Relaxed point defects in PbSnTe2 (R-3m)

Each is one defect in a periodic cell, named by the atoms that it adds and removes. Nearby atoms may have rearranged, and its site needn't be the most stable one. Unless it was free, the lattice is the bulk crystal's, which may come from another functional.

One interstitial Fe atom (FePb12Sn12Te24, charge +3, atomic moments summing to 4.4 μB), relaxed in HSE06:
49
Lattice="-9.0684 2.6178 -7.4061 -2.2671 -9.1624 -7.4061 -11.3355 1.3089 7.4061" pbc="T T T"
Sn -11.362 -3.964 -11.126
Te -6.85 -6.585 -9.374
Te -9.129 -2.642 -9.375
Te -11.362 -6.559 -9.345
Te -13.626 -2.627 -9.303
Pb -9.13 -5.274 -7.508
Pb -18.107 -5.196 -7.48
Pb -22.579 -5.182 -7.334
Pb -13.591 -5.25 -7.315
Pb -15.893 -1.322 -7.337
Pb -11.32 -1.315 -7.349
Te -6.797 -3.928 -5.559
Te -9.063 -7.86 -5.508
Te -4.531 -7.879 -5.528
Te -15.896 -3.953 -5.511
Te -20.387 -3.917 -5.492
Te -11.34 -3.919 -5.511
Te -13.618 -0.007 -5.518
Te -9.085 0.014 -5.527
Sn -11.367 1.29 -3.759
Sn -15.844 -6.532 -3.716
Sn -11.27 -6.507 -3.736
Sn -6.76 -6.53 -3.724
Sn -18.124 -2.611 -3.669
Sn -13.594 -2.604 -3.69
Sn -9.037 -2.593 -3.723
Sn -15.857 1.309 -3.689
Sn -6.851 1.305 -3.718
Sn -4.501 -2.594 -3.183
Te -13.59 -5.264 -1.984
Te -9.047 -5.227 -1.962
Te -11.302 -1.329 -1.976
Te -18.16 2.645 -1.984
Te -13.601 2.653 -1.975
Te -6.82 -1.322 -1.902
Te -2.257 -1.298 -1.893
Te -15.85 -1.296 -1.809
Pb -15.879 -4.135 -0.184
Pb -18.325 0.094 -0.18
Pb -11.278 -3.928 -0.076
Pb -13.418 0.102 -0.135
Pb -9.08 0.024 0.095
Pb -4.532 0.018 0.059
Fe -15.887 -1.32 1.454
Te -13.632 -2.63 1.851
Te -9.105 -2.627 1.897
Te -15.89 1.29 1.856
Te -11.328 1.313 1.902
Sn -11.312 -1.291 3.691

One interstitial Fe atom (FePb12Sn12Te24, charge +2, atomic moments summing to 3.7 μB), relaxed in HSE06:
49
Lattice="-9.0684 2.6178 -7.4061 -2.2671 -9.1624 -7.4061 -11.3355 1.3089 7.4061" pbc="T T T"
Sn -11.353 -3.928 -11.126
Te -6.837 -6.59 -9.371
Te -9.127 -2.64 -9.374
Te -11.378 -6.565 -9.345
Te -13.628 -2.616 -9.296
Pb -9.114 -5.273 -7.5
Pb -18.107 -5.203 -7.483
Pb -22.579 -5.183 -7.334
Pb -13.587 -5.248 -7.333
Pb -15.894 -1.318 -7.327
Pb -11.316 -1.309 -7.334
Fe -4.597 -2.601 -5.925
Te -6.844 -3.976 -5.602
Te -9.066 -7.861 -5.522
Te -4.53 -7.881 -5.528
Te -15.895 -3.953 -5.507
Te -20.393 -3.923 -5.512
Te -11.34 -3.925 -5.523
Te -13.623 -0.015 -5.519
Te -9.084 0.009 -5.525
Sn -15.843 -6.536 -3.709
Sn -11.266 -6.508 -3.725
Sn -6.757 -6.518 -3.712
Sn -18.117 -2.611 -3.675
Sn -13.585 -2.613 -3.693
Sn -9.018 -2.603 -3.725
Sn -15.859 1.323 -3.683
Sn -11.349 1.3 -3.736
Sn -6.83 1.313 -3.711
Sn -4.509 -2.577 -3.19
Te -13.578 -5.278 -1.981
Te -9.05 -5.229 -1.982
Te -11.3 -1.33 -1.983
Te -18.162 2.647 -1.978
Te -13.601 2.638 -1.975
Te -6.819 -1.326 -1.887
Te -2.267 -1.31 -1.889
Te -15.879 -1.311 -1.808
Pb -15.86 -4.113 -0.157
Pb -18.308 0.089 -0.162
Pb -11.297 -3.909 -0.057
Pb -13.427 0.074 -0.125
Pb -9.078 0.03 0.086
Pb -4.524 0.023 0.075
Te -13.594 -2.645 1.805
Te -15.879 1.345 1.823
Te -9.104 -2.632 1.9
Te -11.334 1.307 1.893
Sn -11.344 -1.307 3.682

One interstitial Fe atom (FePb12Sn12Te24, charge +1, atomic moments summing to 2.9 μB), loosely relaxed in HSE06:
49
Lattice="-9.0684 2.6178 -7.4061 -2.2671 -9.1624 -7.4061 -11.3355 1.3089 7.4061" pbc="T T T"
Sn -11.335 -3.927 -11.113
Te -6.851 -6.589 -9.381
Te -9.127 -2.64 -9.377
Te -11.377 -6.567 -9.344
Te -13.631 -2.626 -9.308
Pb -18.104 -5.211 -7.461
Pb -9.075 -5.245 -7.463
Pb -13.587 -5.253 -7.346
Pb -22.602 -5.197 -7.339
Pb -15.891 -1.32 -7.341
Pb -11.307 -1.307 -7.333
Te -6.849 -3.962 -5.619
Te -9.076 -7.869 -5.534
Te -4.543 -7.887 -5.528
Te -20.405 -3.923 -5.517
Te -15.895 -3.949 -5.516
Te -11.353 -3.922 -5.538
Te -13.626 -0.015 -5.531
Te -9.097 0.002 -5.528
Sn -15.853 -6.544 -3.703
Sn -11.309 -6.523 -3.706
Sn -6.774 -6.527 -3.704
Sn -18.13 -2.616 -3.685
Sn -13.567 -2.625 -3.697
Sn -9.027 -2.611 -3.704
Sn -15.857 1.335 -3.696
Sn -11.326 1.311 -3.72
Sn -6.815 1.32 -3.704
Sn -4.502 -2.597 -3.258
Te -13.583 -5.269 -1.961
Te -9.06 -5.233 -1.977
Te -11.307 -1.34 -1.986
Te -13.618 2.647 -1.976
Te -18.162 2.653 -1.972
Te -6.82 -1.327 -1.905
Te -2.27 -1.309 -1.902
Te -15.882 -1.316 -1.84
Pb -15.884 -4.026 -0.079
Pb -11.307 -3.91 -0.056
Pb -18.225 0.045 -0.086
Pb -13.502 0.039 -0.089
Pb -9.078 0.025 0.062
Pb -4.522 0.023 0.077
Fe -15.862 -1.275 1.393
Te -13.564 -2.659 1.813
Te -15.88 1.376 1.825
Te -9.098 -2.628 1.893
Te -11.335 1.308 1.893
Sn -11.314 -1.297 3.704

One interstitial Fe atom (FePb12Sn12Te24, atomic moments summing to 2.5 μB), relaxed in HSE06:
49
Lattice="-9.0684 2.6178 -7.4061 -2.2671 -9.1624 -7.4061 -11.3355 1.3089 7.4061" pbc="T T T"
Sn -11.375 -3.948 -11.134
Te -6.817 -6.573 -9.338
Te -11.345 -6.548 -9.322
Te -13.598 -2.612 -9.308
Te -9.096 -2.618 -9.335
Pb -4.536 -5.465 -7.539
Pb -22.624 -5.212 -7.399
Pb -18.127 -5.232 -7.402
Pb -13.595 -5.21 -7.401
Pb -9.054 -5.232 -7.444
Pb -15.898 -1.329 -7.401
Pb -11.352 -1.312 -7.386
Te -9.058 -7.855 -5.489
Te -4.525 -7.877 -5.472
Te -6.839 -3.951 -5.513
Te -20.385 -3.915 -5.477
Te -15.871 -3.933 -5.498
Te -11.33 -3.909 -5.489
Te -13.597 0 -5.489
Te -9.082 0.015 -5.477
Sn -15.866 -6.576 -3.748
Sn -11.307 -6.53 -3.75
Sn -6.786 -6.525 -3.696
Sn -18.157 -2.627 -3.694
Sn -13.598 -2.62 -3.677
Sn -9.04 -2.616 -3.702
Sn -15.873 1.31 -3.677
Sn -11.358 1.291 -3.683
Sn -6.848 1.292 -3.731
Sn -4.447 -2.558 -3.514
Te -18.133 2.67 -1.951
Te -13.557 -5.254 -1.936
Te -9.055 -5.228 -1.903
Te -11.32 -1.322 -1.925
Te -6.791 -1.31 -1.896
Te -2.212 -1.277 -1.865
Te -13.602 2.639 -1.923
Te -15.871 -1.306 -1.817
Pb -18.32 0.108 -0.136
Pb -11.33 -3.916 0.007
Pb -9.04 -0.002 0
Pb -4.546 -0.014 0.022
Pb -13.483 0.064 -0.038
Fe -16.014 -1.376 1.013
Te -13.615 -2.592 1.886
Te -9.067 -2.617 1.908
Te -15.851 1.293 1.902
Te -11.279 1.34 1.91
Sn -11.36 -1.295 3.657

One interstitial Fe atom (FePb12Sn12Te24, charge -1, atomic moments summing to 2.1 μB), relaxed in HSE06:
49
Lattice="-9.0684 2.6178 -7.4061 -2.2671 -9.1624 -7.4061 -11.3355 1.3089 7.4061" pbc="T T T"
Sn -11.35 -3.909 -11.114
Te -11.332 -6.54 -9.346
Te -6.825 -6.535 -9.321
Te -13.584 -2.63 -9.279
Te -9.059 -2.632 -9.291
Pb -13.647 -5.269 -7.448
Pb -22.612 -5.218 -7.391
Pb -18.141 -5.227 -7.43
Pb -9.07 -5.243 -7.396
Pb -15.839 -1.3 -7.397
Pb -11.325 -1.331 -7.406
Te -9.087 -7.843 -5.479
Te -4.51 -7.831 -5.499
Te -20.369 -3.905 -5.484
Te -15.866 -3.919 -5.513
Te -11.341 -3.941 -5.494
Te -6.83 -3.949 -5.541
Te -13.614 0.004 -5.511
Te -9.043 -0.001 -5.505
Sn -13.629 -2.632 -3.756
Sn -15.894 1.291 -3.761
Sn -6.82 -6.577 -3.746
Sn -11.321 -6.533 -3.666
Sn -4.679 -2.701 -3.693
Sn -18.168 -2.639 -3.72
Sn -9.102 -2.627 -3.748
Sn -11.292 1.336 -3.72
Sn -6.787 1.298 -3.693
Sn -15.805 -6.406 -3.61
Te -15.9 -1.327 -1.956
Te -13.557 -5.197 -1.873
Te -9.071 -5.245 -1.925
Te -11.302 -1.315 -1.944
Te -6.807 -1.3 -1.873
Te -18.105 2.633 -1.871
Te -13.597 2.641 -1.945
Te -2.243 -1.271 -1.742
Pb -13.643 -0.03 -0.201
Pb -15.864 -3.896 -0.005
Pb -11.327 -3.922 -0.018
Pb -18.104 -0.011 -0.005
Pb -9.121 -0.009 -0.035
Pb -4.56 0.018 -0.01
Te -13.622 -2.59 1.858
Te -9.063 -2.612 1.889
Te -15.833 1.27 1.893
Te -11.375 1.287 1.896
Fe -13.626 -0.004 2.977
Sn -11.201 -1.353 3.791

One interstitial Fe atom (FePb12Sn12Te24, charge +4), loosely relaxed in HSE06:
49
Lattice="-9.0684 2.6178 -7.4061 -2.2671 -9.1624 -7.4061 -11.3355 1.3089 7.4061" pbc="T T T"
Sn -11.114 -3.929 -10.957
Te -11.298 -6.482 -9.36
Te -6.814 -6.512 -9.448
Te -9.042 -2.592 -9.344
Te -13.718 -2.676 -9.218
Pb -18.126 -5.198 -7.494
Pb -13.619 -5.3 -7.444
Pb -9.07 -5.266 -7.435
Pb -11.326 -1.278 -7.396
Te -9.118 -7.867 -5.571
Te -20.49 -3.873 -5.509
Te -15.877 -3.912 -5.531
Te -11.323 -3.919 -5.542
Te -13.622 0.04 -5.54
Te -9.05 0.03 -5.515
Te -4.509 -7.527 -5.374
Te -6.584 -4.033 -5.402
Fe -4.211 -4.96 -4.324
Sn -6.964 -6.599 -3.765
Sn -15.835 -6.47 -3.751
Sn -18.089 -2.562 -3.754
Sn -13.585 -2.582 -3.771
Sn -9.126 -2.641 -3.76
Sn -11.407 1.317 -3.766
Sn -11.355 -6.549 -3.706
Sn -15.92 1.336 -3.718
Sn -6.815 1.327 -3.74
Sn -4.445 -2.376 -3.567
Te -13.61 -5.241 -2.018
Te -15.912 -1.277 -2.024
Te -11.307 -1.256 -2.01
Te -6.692 -1.289 -1.958
Te -2.29 -1.276 -1.971
Te -9.092 -5.23 -1.931
Te -18.214 2.61 -1.894
Te -13.644 2.638 -1.938
Pb -15.947 -3.938 -0.178
Pb -11.355 -3.909 -0.057
Pb -13.572 -7.78 0.028
Pb -6.856 -3.88 -0.032
Pb -18.081 0.037 0.026
Pb -13.618 0.018 -0.046
Pb -9.142 0 0.009
Pb -4.567 0.06 0.003
Te -13.59 -2.594 1.746
Te -9.111 -2.567 1.899
Te -15.853 1.225 1.919
Te -11.323 1.264 1.902
Sn -11.418 -1.336 3.671

One interstitial Fe atom (FePb12Sn12Te24, charge -2), relaxed in HSE06:
49
Lattice="-9.0684 2.6178 -7.4061 -2.2671 -9.1624 -7.4061 -11.3355 1.3089 7.4061" pbc="T T T"
Sn -11.352 -3.9 -11.117
Te -11.334 -6.544 -9.385
Te -6.825 -6.525 -9.303
Te -13.558 -2.661 -9.288
Te -9.062 -2.633 -9.305
Pb -13.631 -5.229 -7.465
Pb -18.154 -5.24 -7.429
Pb -9.018 -5.207 -7.417
Pb -11.353 -1.37 -7.422
Pb -15.847 -1.297 -7.329
Te -6.859 -3.96 -5.588
Te -9.079 -7.834 -5.461
Te -4.517 -7.821 -5.508
Te -20.371 -3.908 -5.505
Te -15.837 -3.887 -5.543
Te -11.324 -3.942 -5.454
Te -13.598 0.004 -5.499
Te -9.038 -0.003 -5.508
Sn -13.644 -2.667 -3.775
Sn -15.933 1.293 -3.775
Sn -15.82 -6.658 -3.67
Sn -6.81 -6.563 -3.749
Sn -11.322 -6.539 -3.655
Sn -18.159 -2.629 -3.73
Sn -9.091 -2.618 -3.743
Sn -4.473 -2.59 -3.726
Sn -11.277 1.344 -3.692
Sn -6.79 1.287 -3.704
Te -15.925 -1.336 -1.979
Te -9.109 -5.259 -1.921
Te -11.283 -1.307 -1.933
Te -6.82 -1.252 -1.87
Te -13.572 2.67 -1.932
Te -13.549 -5.204 -1.848
Te -18.085 2.648 -1.849
Te -2.26 -1.303 -1.714
Pb -13.641 -0.017 -0.09
Pb -9.073 -0.026 -0.064
Pb -13.569 -7.839 -0.007
Pb -15.886 -3.89 -0.024
Pb -11.345 -3.939 -0.032
Pb -18.116 -0.032 -0.023
Pb -4.599 0.017 -0.02
Te -9.007 -2.61 1.859
Te -13.624 -2.511 1.881
Te -15.788 1.237 1.886
Te -11.479 1.231 1.891
Fe -13.599 -0.019 3.153
Sn -11.394 -1.22 3.732
